Relaxed point defects in BeAlGaO4 (Imma)

Each is one defect in a periodic cell, named by the atoms that it adds and removes. Nearby atoms may have rearranged, and its site needn't be the most stable one. Unless it was free, the lattice is the bulk crystal's, which may come from another functional.

One interstitial F atom (Al12Be12FGa12O48, charge -1), loosely relaxed in r2SCAN:
85
Lattice="0 -5.5152 7.829 0 -5.5152 -7.829 8.3274 -2.7576 -3.9145" pbc="T T T"
Ga 6.935 -6.935 -9.766
O 7.185 -9.572 -7.792
O 4.08 -6.89 -7.814
O 7.018 -6.89 -7.814
Be 5.548 -6.9 -6.842
Ga 6.948 -9.65 -5.86
O 2.746 -8.25 -5.897
O 2.782 -5.506 -5.932
O 5.55 -5.508 -5.851
O 8.319 -5.507 -5.933
O 5.55 -8.271 -5.83
O 0.024 -5.516 -5.816
Be 8.32 -12.414 -4.916
Be 2.785 -6.898 -4.901
Be 8.314 -6.899 -4.903
O 4.226 -6.91 -3.954
O 6.873 -6.911 -3.955
Al 5.55 -5.535 -3.986
O 6.88 -12.419 -3.891
O 4.224 -9.639 -3.874
O 6.876 -9.636 -3.871
Al 0.048 -8.272 -3.914
Al 5.548 -8.276 -3.918
O 1.385 -6.885 -3.911
Al 0.065 -5.494 -3.887
O 1.332 -4.122 -3.902
O 4.225 -4.127 -3.939
O 6.877 -4.127 -3.938
Al 5.551 -11.015 -3.842
Be 2.785 -9.65 -2.922
Be 8.313 -9.648 -2.922
Be 2.782 -4.126 -2.913
Be 8.318 -4.127 -2.914
O 5.551 -5.544 -2.188
O 5.549 -11.038 -1.977
O 0.005 -8.289 -2.006
O 5.549 -8.273 -2.005
Ga 1.388 -6.893 -1.954
Ga 4.149 -6.894 -1.968
Ga 6.949 -6.895 -1.97
O 0.024 -5.494 -1.988
O 5.551 -2.801 -1.994
O 2.782 -11.04 -1.895
O 8.318 -11.04 -1.896
O 2.748 -8.295 -1.927
O 2.77 -5.494 -1.91
O 2.748 -2.758 -1.898
Ga 4.166 -1.422 -1.937
Be 5.549 -9.643 -0.989
Be 5.559 -4.291 -0.973
Al 2.783 -11.027 0.002
Al 8.317 -11.029 0
O 1.444 -9.66 -0.012
O 4.084 -9.654 -0.018
O 7.016 -9.655 -0.017
Al 2.717 -8.288 -0.026
O 3.932 -6.969 -0.039
O 7.158 -6.972 -0.027
O 1.391 -6.902 0
Al 2.724 -5.515 0
F 5.546 -5.496 0
O 1.382 -4.128 0.003
O 3.911 -4.056 0.04
Al 2.706 -2.739 0.032
O 1.441 -1.365 0.013
Be 5.576 -6.741 0.935
Ga 4.162 -9.609 1.934
Ga 6.939 -9.613 1.936
O 2.75 -8.269 1.9
O 2.768 -5.533 1.911
Ga 1.389 -9.65 1.956
O 5.553 -8.241 2.001
O 0.021 -5.534 1.993
Ga 1.388 -4.137 1.959
Ga 4.153 -4.139 1.964
O 0.001 -2.74 2.007
O 5.555 -5.487 2.189
Be 2.782 -6.9 2.912
Al 5.55 -8.269 3.916
O 1.328 -6.903 3.903
O 4.222 -6.903 3.938
Al 0.053 -5.532 3.892
O 1.375 -4.145 3.914
O 0.023 -5.512 5.816
Ga 1.385 -6.893 5.871

One interstitial F atom (Al12Be12FGa12O48, charge +1), loosely relaxed in r2SCAN:
85
Lattice="0 -5.5152 7.829 0 -5.5152 -7.829 8.3274 -2.7576 -3.9145" pbc="T T T"
Ga 6.989 -6.906 -9.783
O 7.01 -9.623 -7.865
O 4.157 -6.913 -7.821
O 7.046 -6.894 -7.833
Al 2.821 -5.555 -7.75
Be 5.589 -6.892 -6.85
O 2.806 -8.294 -5.993
Ga 6.987 -9.644 -5.904
O 2.816 -5.533 -5.9
Ga 4.205 -4.135 -5.869
Ga 6.97 -4.141 -5.874
O 5.584 -8.284 -5.827
O 0.044 -5.519 -5.823
O 5.586 -5.525 -5.824
Be 2.808 -6.948 -4.914
Al 5.731 -11.091 -3.953
F 4.571 -9.655 -3.953
Al 5.723 -8.215 -3.956
O 6.944 -6.864 -3.958
O 6.955 -12.438 -3.94
O 2.466 -9.657 -3.859
O 6.974 -9.658 -3.947
O 1.34 -6.925 -3.932
O 4.288 -6.945 -3.933
Al 0.051 -5.503 -3.929
Al 5.58 -5.507 -3.935
O 1.362 -4.134 -3.916
O 4.267 -4.133 -3.918
O 6.902 -4.128 -3.93
Al 0.045 -2.767 -3.927
Be 2.815 -4.133 -2.943
Be 2.762 -9.652 -2.378
O 0.039 -8.286 -2.054
O 5.59 -8.289 -2.056
Ga 4.223 -12.405 -1.967
O 5.604 -11.02 -2.049
O 8.322 -8.293 -1.964
Ga 1.416 -6.897 -1.964
Ga 4.214 -6.896 -1.968
Ga 6.961 -6.881 -1.986
O 0.036 -5.511 -2.041
O 5.582 -5.509 -2.045
O 8.324 -5.486 -1.963
O 0.037 -2.752 -2.04
O 5.594 -2.754 -2.039
O 2.815 -5.529 -1.944
O 2.82 -2.74 -1.944
O 2.832 -11.064 -1.766
O 2.826 -8.24 -1.768
Be 0.054 -4.121 -1.057
Be 5.574 -4.125 -1.05
Be 0.041 -9.667 -1.015
Be 5.592 -9.665 -1.006
Al 8.256 -8.338 -0.061
Al 2.815 -5.515 -0.059
Al 8.261 -5.448 -0.065
O 1.49 -4.134 -0.096
O 4.134 -4.135 -0.085
Al 2.815 -2.754 -0.056
O 1.504 -9.653 0.001
O 4.138 -9.652 0.01
O 7.011 -9.679 -0.023
O 1.487 -6.88 0.005
O 4.149 -6.873 0.008
O 6.99 -6.893 -0.036
O 1.482 -1.391 0.001
Al 2.821 -8.234 0.076
Be 0.054 -6.9 0.97
Be 5.569 -6.894 0.978
Be 0.024 -1.37 0.968
O 2.807 -5.492 1.835
Ga 1.362 -4.135 1.804
Ga 4.199 -4.136 1.832
O 2.818 -8.254 1.928
Ga 1.43 -9.65 1.957
O 0.04 -8.273 2.004
O 5.591 -8.26 2.004
O 5.588 -5.503 1.998
Be 2.806 -6.837 2.914
O 1.052 -4.137 3.76
Al 5.585 -8.276 3.9
O 1.339 -6.861 3.891
O 4.297 -6.84 3.895
O 0.04 -5.506 5.778
Ga 1.418 -6.889 5.859

One interstitial F atom (Al12Be12FGa12O48, charge +3), loosely relaxed in r2SCAN:
85
Lattice="0 -5.5152 7.829 0 -5.5152 -7.829 8.3274 -2.7576 -3.9145" pbc="T T T"
Ga 6.859 -6.991 -9.514
O 7.001 -9.619 -7.85
O 4.181 -6.931 -7.816
Al 2.924 -5.642 -7.756
O 7.037 -6.888 -7.678
Be 5.559 -6.903 -6.74
O 8.326 -10.977 -6.037
Ga 4.151 -9.641 -5.854
Ga 6.908 -9.628 -5.897
O 2.789 -8.261 -5.917
O 2.803 -5.548 -5.911
O 5.538 -8.26 -5.784
O 5.549 -5.498 -5.785
O 0.006 -5.426 -5.754
Ga 6.927 -4.117 -5.839
Ga 1.504 -4.254 -5.631
Be 8.296 -12.406 -5.414
Be 2.795 -6.936 -4.867
O 7.005 -12.371 -4.229
Al 5.5 -10.963 -3.926
O 4.217 -9.641 -3.871
O 6.87 -9.615 -3.916
Al 5.535 -8.249 -3.901
O 1.338 -6.872 -3.93
O 4.222 -6.9 -3.888
O 6.869 -6.886 -3.896
Al 5.543 -5.526 -3.889
O 4.194 -4.152 -3.89
O 6.867 -4.097 -3.878
Al 5.472 -2.841 -3.868
Al 0.016 -5.533 -3.814
O 1.333 -4.148 -3.773
Al 0.038 -2.776 -3.688
O 8.127 -11.745 -3.513
Be 8.319 -9.319 -3.175
Be 2.777 -9.628 -2.893
Be 2.796 -4.152 -2.832
O 5.679 -11.076 -2.043
O 5.56 -8.29 -1.989
Ga 1.414 -6.877 -1.973
O 5.545 -5.505 -1.995
O 5.56 -2.762 -2.017
O 8.327 -8.266 -1.943
Ga 4.173 -6.9 -1.928
Ga 6.931 -6.863 -1.943
O 0.003 -5.521 -1.949
O 2.792 -5.516 -1.865
O 0.013 -2.725 -1.891
O 2.793 -2.744 -1.87
O 2.792 -10.991 -1.82
O 2.749 -8.283 -1.84
Be 5.669 -9.629 -1.029
Be 5.545 -4.173 -0.96
Be 0.004 -4.115 -0.937
O 1.069 -9.588 -0.071
O 7.008 -9.678 0.015
O 3.979 -9.65 0.049
Al 2.794 -8.198 0.042
O 1.437 -6.866 0.013
O 4.098 -6.889 0.043
O 7.012 -6.894 0.002
Al 2.793 -5.492 0.019
O 1.463 -4.129 0.018
O 4.11 -4.139 0.012
Al 2.795 -2.781 0.014
O 1.492 -1.334 0.042
Be 5.543 -6.867 0.997
Be 0.008 -1.375 0.996
O 2.684 -8.312 1.91
O 2.77 -5.525 1.924
Ga 4.184 -9.632 1.973
O 5.544 -5.499 2.023
Ga 1.403 -4.109 1.972
O 0.005 -2.725 1.995
O 5.549 -8.24 2.063
F 0.068 -8.251 2.352
Be 2.725 -6.865 2.931
O 4.296 -6.887 3.933
Al 0.01 -5.548 3.852
O 1.32 -4.134 3.919
Al 0.003 -2.728 3.855
O 1.352 -6.903 3.952
O 0.007 -5.548 5.72
Ga 1.416 -6.86 5.918
Ga 4.153 -6.888 5.865

One interstitial F atom (Al12Be12FGa12O48, atomic moments summing to 0.9 μB), loosely relaxed in r2SCAN:
85
Lattice="0 -5.5152 7.829 0 -5.5152 -7.829 8.3274 -2.7576 -3.9145" pbc="T T T"
O 8.282 -8.235 -9.786
Ga 6.857 -6.877 -9.712
O 6.996 -9.644 -7.873
Al 8.317 -8.264 -7.857
O 4.092 -6.92 -7.828
O 6.984 -6.894 -7.8
Al 2.856 -5.539 -7.838
Al 8.318 -5.51 -7.817
Be 5.551 -6.907 -6.824
O 2.762 -8.278 -5.961
O 8.321 -8.275 -5.95
Ga 6.951 -9.692 -5.884
O 2.776 -5.525 -5.949
O 8.309 -5.501 -5.927
O 5.544 -8.284 -5.843
O 5.547 -5.521 -5.827
Be 2.765 -6.887 -4.955
Be 8.314 -6.898 -4.935
F 8.021 -11.749 -4.028
Al 5.545 -8.264 -3.95
O 1.332 -6.857 -4.005
O 4.23 -6.901 -3.954
O 6.868 -6.897 -3.95
Al 5.397 -10.974 -3.89
O 4.175 -9.622 -3.941
O 6.808 -9.646 -3.927
Al 5.55 -5.54 -3.946
O 4.166 -4.192 -3.923
O 1.301 -4.135 -3.93
O 6.83 -4.123 -3.922
Al 5.387 -2.857 -3.885
O 6.387 -12.445 -3.733
Be 2.785 -9.643 -2.961
Be 8.307 -4.113 -2.958
Be 8.295 -9.701 -2.944
Be 2.725 -4.154 -2.935
O 0.087 -8.237 -2.201
O 5.479 -10.991 -1.972
O 5.548 -8.274 -2.042
Ga 1.41 -6.871 -2.021
Ga 4.172 -6.891 -1.991
Ga 6.933 -6.907 -1.984
O 5.548 -5.52 -2.042
O 8.318 -5.505 -1.962
O 5.467 -2.807 -1.973
Ga 4.124 -1.399 -1.958
O 2.776 -11.03 -1.93
O 2.794 -8.272 -1.945
O 8.316 -8.289 -1.938
O 2.774 -5.514 -1.925
O 2.739 -2.783 -1.911
O 8.293 -11.021 -1.846
Be 0.418 -9.598 -1.281
Be 5.551 -9.638 -0.99
Be 5.522 -4.154 -1.005
O 1.693 -9.691 -0.071
O 4.182 -9.648 -0.013
O 7.005 -9.63 0.003
Al 2.847 -8.276 -0.024
Al 8.322 -8.269 -0.041
O 1.462 -6.922 -0.038
O 4.107 -6.892 -0.018
O 7.005 -6.888 -0.027
Al 2.757 -5.534 -0.019
O 1.435 -4.154 -0.034
O 4.071 -4.158 -0.026
Al 2.745 -2.776 -0.022
O 1.453 -1.375 -0.019
Be 5.55 -6.895 1.001
Ga 4.148 -9.667 1.931
Ga 1.363 -9.639 1.889
O 2.766 -8.271 1.882
O 2.761 -5.531 1.874
Ga 1.378 -4.153 1.92
Ga 4.154 -4.135 1.909
Ga 6.928 -9.61 1.956
O 5.519 -8.271 2.026
O 5.539 -5.527 2.016
Be 2.72 -6.904 2.898
Al 0.008 -2.725 3.812
O 1.3 -6.891 3.892
O 4.086 -6.909 3.918
O 1.325 -4.138 3.869
O 0.038 -5.481 5.779
Ga 1.388 -6.895 5.851

One interstitial F atom (Al12Be12FGa12O48, charge +2, atomic moments summing to 0.9 μB), loosely relaxed in r2SCAN:
85
Lattice="0 -5.5152 7.829 0 -5.5152 -7.829 8.3274 -2.7576 -3.9145" pbc="T T T"
O 8.275 -8.168 -9.724
Ga 6.757 -6.984 -9.524
O 7.014 -9.632 -7.819
O 4.122 -6.902 -7.804
Al 2.86 -5.527 -7.804
O 7.019 -6.874 -7.711
Be 5.538 -6.887 -6.741
Ga 6.949 -9.654 -5.854
Ga 4.17 -9.637 -5.864
O 2.792 -8.259 -5.909
O 2.815 -5.543 -5.909
Ga 4.181 -4.142 -5.865
O 5.558 -8.265 -5.784
O 5.567 -5.504 -5.777
Ga 1.458 -4.221 -5.839
Be 2.804 -6.9 -4.891
O 7.855 -11.978 -4.007
Al 0.014 -8.246 -3.951
O 4.201 -9.598 -3.875
O 6.866 -9.631 -3.878
Al 5.555 -8.232 -3.899
O 1.336 -6.858 -3.939
O 4.242 -6.886 -3.895
O 6.886 -6.879 -3.896
Al 0.02 -5.515 -3.861
Al 5.557 -5.521 -3.89
O 4.184 -4.164 -3.889
O 1.302 -4.122 -3.896
O 6.851 -4.087 -3.879
Al 5.417 -2.836 -3.875
Al 5.412 -10.925 -3.823
Al 0.022 -2.76 -3.769
O 6.604 -12.392 -3.748
Be 2.794 -9.616 -2.917
Be 2.774 -4.146 -2.878
Be 8.321 -4.125 -2.923
O 0.09 -8.247 -2.083
O 5.567 -8.268 -1.989
Ga 1.435 -6.856 -1.971
O 0.014 -5.511 -1.974
O 5.555 -5.501 -1.99
O 5.48 -2.799 -1.977
O 2.786 -11.008 -1.89
O 5.557 -11.021 -1.939
O 2.79 -8.262 -1.879
Ga 4.184 -6.886 -1.931
Ga 6.939 -6.872 -1.933
O 2.792 -5.498 -1.876
O 2.761 -2.769 -1.874
O 0.005 -2.739 -1.936
Ga 1.406 -1.378 -1.925
Ga 4.106 -1.386 -1.934
F 8.294 -11.019 -1.793
Be 0.45 -9.673 -1.296
Be 5.524 -4.175 -0.952
Be 0.009 -4.117 -0.954
Be 5.573 -9.618 -0.946
O 1.622 -9.662 -0.004
O 7.037 -9.659 0.025
O 4.163 -9.637 0.026
Al 2.834 -8.251 0.031
O 1.445 -6.882 0.018
O 4.107 -6.879 0.042
O 7.023 -6.885 0.021
Al 2.786 -5.501 0.026
O 1.461 -4.132 0.019
O 4.105 -4.138 0.022
Al 2.772 -2.756 0.032
O 1.47 -1.35 0.032
Be 0.003 -6.642 0.819
Be 5.565 -6.88 1.038
O 2.745 -8.281 1.929
O 2.786 -5.517 1.927
Ga 6.945 -9.613 1.995
O 0.011 -5.504 1.994
Ga 1.41 -4.113 1.971
O 0.006 -2.724 2.009
O 5.55 -8.249 2.066
O 5.574 -5.511 2.092
Be 2.739 -6.89 2.925
O 1.321 -6.914 3.915
Al 0.015 -5.522 3.892
O 1.332 -4.129 3.921
O 4.207 -6.885 3.955
O 0.059 -5.511 5.782
